Relaxed surfaces of RbLi2Sc3O6 (P-3m1)

Miller indices refer to the conventional cell with roughly a = 3.1 Å, c = 16.1 Å. A slab's termination, or an adsorbate's site, needn't be the most stable one. Unless it was free, the lattice is the bulk crystal's, which may come from another functional.

A (0001) slab (4 Li, 12 O, 2 Rb and 6 Sc atoms), relaxed in r2SCAN+rVV10:
24
Lattice="3.1425 0 0 0 5.443 0 0 0 31.9727" pbc="T T F"
Rb 0 0.099 8.22
O 1.571 4.556 10.035
O 0 1.757 10.121
Sc 0 3.59 11.095
Sc 1.571 0.895 11.245
O 1.571 2.734 12.262
O 0 5.384 12.286
Li 1.571 4.457 13.53
Li 0 1.881 13.624
O 1.571 0.929 14.875
O 0 3.608 14.891
Sc 0 0.001 15.946
Sc 1.571 2.721 16.027
O 0 1.793 17.098
O 1.571 4.556 17.082
Li 1.571 0.841 18.348
Li 0 3.707 18.443
O 1.571 2.781 19.687
O 0 5.431 19.711
Sc 0 1.827 20.728
Sc 1.571 4.575 20.878
O 1.571 0.964 21.852
O 0 3.608 21.938
Rb 1.571 2.623 23.752

A (0001) slab (8 Li, 24 O, 4 Rb and 12 Sc atoms), relaxed in r2SCAN+rVV10 with the first 26 atoms held:
48
Lattice="3.1425 0 0 0 5.443 0 0 0 48.0454" pbc="T T F"
Sc 0 0 15.986
Sc 1.571 2.721 15.986
O 0 1.814 17.09
O 1.571 4.536 17.09
Li 1.571 0.907 18.393
Li 0 3.629 18.393
O 0 0 19.697
O 1.571 2.721 19.697
Sc 0 1.814 20.799
Sc 1.571 4.536 20.799
O 1.571 0.907 21.904
O 0 3.629 21.904
Rb 0 0 24.023
Rb 1.571 2.721 24.023
O 0 1.814 26.142
O 1.571 4.536 26.142
Sc 1.571 0.907 27.246
Sc 0 3.629 27.246
O 0 0 28.349
O 1.571 2.721 28.349
Li 0 1.814 29.653
Li 1.571 4.536 29.653
O 1.571 0.907 30.956
O 0 3.629 30.956
Sc 0 0 32.059
Sc 1.571 2.721 32.059
Rb 0 0.106 8.218
O 1.571 4.574 10.04
O 0 1.779 10.113
Sc 0 3.608 11.103
Sc 1.571 0.916 11.234
O 1.571 2.746 12.262
O 0 5.413 12.286
Li 1.571 4.495 13.542
Li 0 1.853 13.611
O 1.571 0.916 14.884
O 0 3.62 14.882
O 0 1.806 33.162
O 1.571 4.545 33.164
Li 1.571 0.868 34.435
Li 0 3.67 34.504
O 1.571 2.752 35.76
O 0 5.418 35.783
Sc 0 1.805 36.812
Sc 1.571 4.556 36.942
O 1.571 0.943 37.933
O 0 3.591 38.006
Rb 1.571 2.615 39.827
